Relaxed surfaces of SmBi3O4Cl4 (P4mm)

Miller indices refer to the conventional cell with roughly a = 5.5 Å, c = 7.9 Å. A slab's termination, or an adsorbate's site, needn't be the most stable one. Unless it was free, the lattice is the bulk crystal's, which may come from another functional.

A (001) slab (6 Bi, 8 Cl, 8 O and 2 Sm atoms), relaxed in r2SCAN with the first 8 atoms held:
24
Lattice="5.5309 0 0 0 5.5309 0 0 0 28.0203" pbc="T T F"
Bi 2.765 0 11.469
Bi 0 2.765 11.469
Cl 2.765 2.765 12.839
Cl 0 0 12.982
Cl 2.765 0 15.038
Cl 0 2.765 15.038
Sm 0 0 16.207
Bi 2.765 2.765 16.39
Cl 2.765 0 7.602
Cl 0 2.765 7.602
Sm 0 0 8.944
Bi 2.765 2.765 9.068
O 1.382 1.382 10.224
O 4.149 1.382 10.224
O 1.382 4.149 10.224
O 4.149 4.149 10.224
O 1.383 1.383 17.528
O 4.148 1.383 17.528
O 1.383 4.148 17.528
O 4.148 4.148 17.528
Bi 2.765 0 18.778
Bi 0 2.765 18.778
Cl 0 0 20.149
Cl 2.765 2.765 20.159

A (113) slab (15 Bi, 20 Cl, 20 O and 5 Sm atoms), relaxed in r2SCAN with the first 24 atoms held:
60
Lattice="7.8219 0 0 3.9109 13.8226 0 0 0 25.1292" pbc="T T F"
O 5.874 11.131 10.945
O 9.77 11.131 10.945
Bi 5.866 13.435 10.945
Bi 9.777 13.435 10.945
Cl 3.911 1.997 11.074
Cl 7.822 2.073 11.196
Cl 1.955 4.819 11.907
Cl 5.866 4.819 11.907
Sm 3.911 7.097 11.865
Bi 7.822 7.193 12.02
O 3.911 9.465 11.983
O 7.822 9.477 11.975
O 5.859 7.811 13.013
O 9.785 7.811 13.013
Bi 5.866 10.115 13.013
Bi 9.777 10.115 13.013
Cl 3.911 12.499 13.142
Cl 7.822 12.575 13.264
Sm 7.822 3.777 13.933
Cl 1.955 1.499 13.975
Cl 5.866 1.499 13.975
O 3.911 6.158 14.043
Bi 3.911 3.874 14.088
O 7.822 6.146 14.05
Cl 5.81 11.518 7.58
Cl 9.834 11.518 7.58
Bi 3.911 0.144 7.929
O 7.822 2.181 7.882
O 3.911 2.315 7.9
Sm 3.911 13.765 7.928
Cl 7.822 5.097 8.73
O 1.976 0.623 8.887
O 5.846 0.623 8.887
Bi 1.91 2.998 8.944
Bi 5.912 2.998 8.944
Cl 3.911 5.204 9.116
Cl 5.889 8.221 9.684
Cl 9.755 8.221 9.684
Sm 7.822 10.44 9.858
O 7.822 12.803 9.855
Bi 3.911 10.46 9.981
O 3.911 12.812 9.958
O 1.963 4.474 15.081
O 5.859 4.474 15.081
Bi 1.958 6.821 15.124
Bi 5.864 6.821 15.124
Cl 3.911 9.205 15.183
Cl 7.822 9.189 15.199
Sm 3.911 0.47 16.071
O 3.911 2.896 16.147
O 7.822 2.907 16.097
Bi 7.822 0.543 16.175
Cl 5.953 12.282 16.283
Cl 9.691 12.282 16.283
O 1.926 1.32 17.123
O 5.896 1.32 17.123
Bi 1.939 3.466 17.085
Bi 5.883 3.466 17.085
Cl 3.911 6.001 17.292
Cl 7.822 5.997 17.284
